Relaxed structures: GaSb/In0.375Al0.625As0.375Sb0.625 on GaSb(001)

Each layer is strained to the substrate's lattice, and an alloy is one quasirandom cell.

A superlattice of the two layers (Al15As10Ga24In9Sb38), relaxed in r2SCAN:
96
Lattice="8.6394 0 0 0 8.6394 0 0 0 36.6915" pbc="T T T"
Ga 4.302 4.381 0.728
Ga 4.325 8.606 0.667
Ga 0.001 0.057 0.759
Ga 0.031 4.285 0.805
Sb 2.184 0.017 2.254
Sb 6.461 0.015 2.255
Sb 2.185 4.318 2.315
Sb 6.467 4.319 2.269
Ga 2.188 2.151 3.82
Ga 6.454 2.165 3.802
Ga 2.166 6.501 3.804
Ga 6.481 6.488 3.789
Sb 8.637 2.158 5.317
Sb 0 6.488 5.329
Sb 4.326 6.487 5.337
Sb 4.325 2.158 5.367
Ga 8.637 0.005 6.862
Ga 0 4.319 6.859
Ga 4.32 4.327 6.879
Ga 4.322 8.635 6.883
Sb 2.153 0 8.401
Sb 6.486 -0.001 8.401
Sb 2.155 4.319 8.405
Sb 6.484 4.319 8.405
Ga 2.154 2.155 9.94
Ga 6.482 2.153 9.936
Ga 2.152 6.481 9.935
Ga 6.484 6.484 9.932
Sb 4.321 2.144 11.466
Sb 8.634 2.154 11.481
Sb 4.32 6.489 11.457
Sb 8.634 6.481 11.471
Ga 4.325 4.32 12.967
Ga 8.626 4.324 13.002
Ga 4.317 8.632 13.021
Ga 8.637 8.63 13.018
Sb 2.17 4.324 14.488
Sb 6.46 4.323 14.53
Sb 2.153 8.625 14.558
Sb 6.48 8.62 14.561
Ga 2.156 2.188 16.032
Ga 6.465 2.162 16.06
Ga 2.171 6.439 16.07
Ga 6.458 6.459 16.108
Sb 0.004 2.235 17.56
Sb 4.296 2.164 17.576
Sb 0.011 6.371 17.603
Sb 4.295 6.456 17.656
Al 4.217 0.026 19.14
Al 0 4.283 19.243
Al 4.309 4.272 19.19
In 0.078 8.637 19.216
As 2.184 4.223 20.536
As 6.444 4.229 20.537
As 2.293 0.076 20.669
Sb 6.344 0.062 20.713
Al 2.221 2.19 21.993
Al 6.42 2.32 22.112
In 2.268 6.43 22.071
In 6.34 6.312 22.19
Sb 0.035 2.222 23.509
Sb 4.277 2.294 23.7
Sb 0.021 6.449 23.688
As 4.26 6.329 23.806
In 4.311 8.551 25.234
In 8.637 0.068 25.264
Al 4.195 4.412 25.345
In 0.109 4.282 25.391
Sb 6.381 4.346 26.895
As 2.266 4.358 26.912
Sb 2.154 8.618 27.006
Sb 6.48 8.598 27.006
Al 2.209 2.314 28.311
Al 6.435 2.188 28.424
Al 2.095 6.333 28.437
Al 6.577 6.427 28.552
Sb 0.037 2.296 29.837
As 0.051 6.317 29.895
Sb 4.28 2.2 29.957
Sb 4.293 6.445 29.991
In 0.118 8.559 31.337
Al 4.191 0.022 31.456
Al 0.019 4.391 31.481
Al 4.32 4.304 31.566
As 6.499 4.284 32.839
As 2.234 0.065 32.934
Sb 6.417 0.061 32.888
As 2.157 4.271 32.855
Al 2.164 2.191 34.252
Al 6.501 2.297 34.321
In 2.256 6.464 34.399
In 6.385 6.388 34.462
Sb 4.314 2.207 35.846
Sb 0.028 2.193 35.866
Sb 0.018 6.472 36.049
As 4.304 6.464 36.062
